Relaxed point defects in MoSeCl (P-1)

Each is one defect in a periodic cell, named by the atoms that it adds and removes. Nearby atoms may have rearranged, and its site needn't be the most stable one. Unless it was free, the lattice is the bulk crystal's, which may come from another functional.

One interstitial H atom (Cl16HMo16Se16, charge -1), relaxed in r2SCAN+rVV10:
49
Lattice="1.5847 -7.4524 -6.8184 -8.2081 -1.5289 -6.5852 8.1782 4.5174 -6.1789" pbc="T T T"
Se 0.749 -4.931 -17.72
Se 4.01 -2.59 -14.869
Se 0.795 -2.323 -14.728
Cl -0.757 -5.404 -14.446
Mo -4.331 -7.908 -13.412
Mo -2.707 -4.238 -13.15
Mo -1.08 -1.908 -13.068
Mo 0.969 -4.09 -13.033
Mo 5.502 -1.821 -13.044
Mo 2.581 -1.736 -13.038
Mo 3.851 -4.106 -12.869
Mo 0.575 1.764 -12.781
Cl -2.557 -6.595 -12.038
Cl -5.73 -6.523 -11.936
Cl 0.665 -0.568 -11.693
Cl 7.275 -0.531 -11.681
Cl -2.562 -0.562 -11.606
Cl 4.107 -0.441 -11.562
Se -0.938 -3.711 -11.412
Se -4.188 -3.492 -11.309
Se 5.681 -3.476 -11.279
Se 2.341 -3.259 -11.136
Se 2.393 2.288 -11.084
Se -0.838 -6.828 -8.527
Se -0.853 -1.067 -8.461
Se 2.484 -0.957 -8.401
Se 5.691 -1.041 -8.382
Se -4.049 -0.849 -8.252
Cl 4.044 -4.051 -8.076
Cl -2.548 -3.995 -8.103
Cl 0.837 -3.967 -7.985
Cl -5.718 -3.919 -7.974
Cl 7.257 1.995 -7.674
Cl 0.876 1.957 -7.601
Cl 4.066 2.055 -7.495
Mo 0.962 -6.291 -6.816
Mo 0.74 -0.472 -6.659
Mo -1.024 -2.72 -6.626
Mo 2.615 -2.686 -6.634
Mo -3.934 -2.628 -6.59
Mo 4.128 -0.36 -6.59
Mo -2.232 -0.313 -6.557
Mo 5.865 3.388 -6.179
H 2.405 0.053 -6.086
Cl -0.664 0.925 -5.079
Se 0.793 -2.214 -4.944
Se -2.428 -1.965 -4.729
Cl 2.369 1.491 -4.355
Se 0.792 0.391 -1.863

One interstitial H atom (Cl16HMo16Se16, atomic moments summing to 0.9 μB), loosely relaxed in r2SCAN+rVV10:
49
Lattice="1.5847 -7.4524 -6.8184 -8.2081 -1.5289 -6.5852 8.1782 4.5174 -6.1789" pbc="T T T"
Se 0.813 -4.995 -17.74
Se 4.007 -2.542 -14.908
Se 0.784 -2.282 -14.756
Cl -0.837 -5.383 -14.466
Mo -4.326 -7.857 -13.379
Mo -2.713 -4.182 -13.116
Mo 3.811 -4.17 -13.066
Mo 0.918 -4.074 -13.092
Mo -1.057 -1.85 -13.079
Mo 5.449 -1.87 -13.027
Mo 2.574 -1.764 -13.038
Mo 0.757 1.784 -12.771
H 7.227 -2.48 -12.287
Cl -2.567 -6.543 -12.004
Cl -5.744 -6.506 -11.894
Cl 0.795 -6.439 -11.867
Cl 0.731 -0.563 -11.69
Cl -2.478 -0.464 -11.591
Cl 4.079 -0.478 -11.526
Cl 7.267 -0.454 -11.54
Se -0.925 -3.646 -11.41
Se 5.502 -3.643 -11.273
Se -4.134 -3.436 -11.236
Se 2.367 -3.409 -11.199
Se 2.456 2.35 -11.033
Se -0.844 -6.79 -8.56
Se -0.855 -1.065 -8.41
Se 5.683 -1.007 -8.367
Se -4.067 -0.831 -8.24
Se 2.46 -0.801 -8.205
Cl -2.517 -4.008 -8.034
Cl 4 -3.964 -8.008
Cl -5.648 -3.949 -7.993
Cl 0.846 -3.913 -7.885
Cl 0.736 1.986 -7.752
Cl 7.303 2.05 -7.667
Cl 4.114 2.076 -7.614
Mo 0.979 -6.291 -6.805
Mo -3.918 -2.613 -6.559
Mo -1.031 -2.693 -6.55
Mo 2.6 -2.581 -6.527
Mo 0.612 -0.377 -6.532
Mo -2.275 -0.296 -6.533
Mo 4.251 -0.264 -6.496
Mo 5.752 3.468 -6.14
Cl 2.359 0.922 -5.151
Se 0.762 -2.148 -4.845
Se -2.452 -1.925 -4.682
Se 0.833 0.43 -1.857

One interstitial H atom (Cl32HMo32Se32, charge +1), loosely relaxed in r2SCAN+rVV10:
97
Lattice="-11.4262 1.4368 6.4554 -6.5935 -11.9698 -0.6396 3.3267 2.9964 13.0839" pbc="T T T"
Cl -5.711 -9.471 0.876
Cl -2.413 -3.487 1.192
Se -4.099 -6.427 1.542
Se -0.794 -0.444 1.86
Se -10.664 -10.054 4.002
Se -13.883 -9.826 4.165
Se -7.339 -9.803 4.203
Se -7.367 -4.074 4.322
Se -10.586 -3.843 4.484
Se -4.048 -3.816 4.525
Cl -9.05 -7.014 4.672
Cl -12.214 -6.934 4.784
Cl -5.67 -6.918 4.832
Cl -5.755 -1.027 4.99
Cl -8.915 -0.947 5.099
Cl -2.378 -0.917 5.139
Mo -15.74 -9.414 5.844
Mo -9.195 -9.388 5.886
Mo -12.088 -9.301 5.881
Mo -5.556 -9.288 5.933
Mo -14.102 -5.744 6.118
Mo -7.559 -5.719 6.162
Mo -10.448 -5.632 6.154
Mo -3.906 -5.599 6.201
Mo -12.443 -3.434 6.164
Mo -5.902 -3.405 6.207
Mo -8.79 -3.319 6.202
Mo -2.25 -3.287 6.237
Mo -10.799 0.241 6.438
Mo -4.265 0.267 6.477
Mo -7.152 0.354 6.475
Mo -0.619 0.379 6.517
Cl -13.975 -8.114 7.218
Cl -7.434 -8.092 7.266
Cl -10.593 -8.01 7.371
Cl -4.064 -7.986 7.42
Cl -10.677 -2.128 7.536
Cl -4.137 -2.1 7.575
Cl -7.299 -2.022 7.689
Cl -0.761 -1.992 7.726
Se -12.305 -5.223 7.834
Se -5.765 -5.192 7.88
Se -8.983 -4.965 8.04
Se -2.442 -4.923 8.084
Se -9.006 0.767 8.156
Se -2.475 0.79 8.196
Se -5.687 1.021 8.359
Se 0.831 1.035 8.409
Se -15.531 -8.593 10.523
Se -8.991 -8.567 10.54
Se -12.22 -8.324 10.687
Se -5.66 -8.296 10.746
Se -12.253 -2.608 10.813
Se -5.701 -2.568 10.863
Se -8.925 -2.354 11.022
Se -2.378 -2.302 11.07
Cl -13.933 -5.555 11.186
Cl -7.382 -5.522 11.216
Cl -10.542 -5.456 11.334
Cl -4.002 -5.399 11.369
Cl -10.647 0.44 11.479
Cl -4.069 0.512 11.538
Cl -7.263 0.54 11.648
Cl -0.7 0.589 11.68
Mo -14.077 -7.923 12.421
Mo -7.525 -7.893 12.417
Mo -10.398 -7.821 12.43
Mo -3.871 -7.767 12.469
Mo -12.442 -4.242 12.665
Mo -5.892 -4.216 12.701
Mo -8.782 -4.137 12.697
Mo -2.239 -4.094 12.739
Mo -10.787 -1.94 12.699
Mo -4.238 -1.895 12.75
Mo -7.131 -1.829 12.743
Mo -0.578 -1.785 12.787
H -12.356 -8.582 13.016
Mo -9.168 1.717 12.981
Mo -2.553 1.788 13.042
Mo -5.547 1.832 13.053
Mo 1.064 1.884 13.058
Cl -12.304 -6.564 13.81
Cl -5.767 -6.589 13.799
Cl -8.925 -6.536 13.921
Cl -9.032 -0.648 14.075
Cl -2.464 -0.583 14.119
Cl -5.646 -0.518 14.238
Se -10.641 -3.72 14.377
Se -4.097 -3.684 14.418
Se -7.317 -3.474 14.585
Se -7.435 2.209 14.749
Se -0.768 2.301 14.754
Se -3.987 2.463 14.93
Se -13.876 -7.086 17.044
Se -10.583 -1.102 17.362
Cl -12.268 -4.042 17.714
Cl -8.966 1.942 18.035
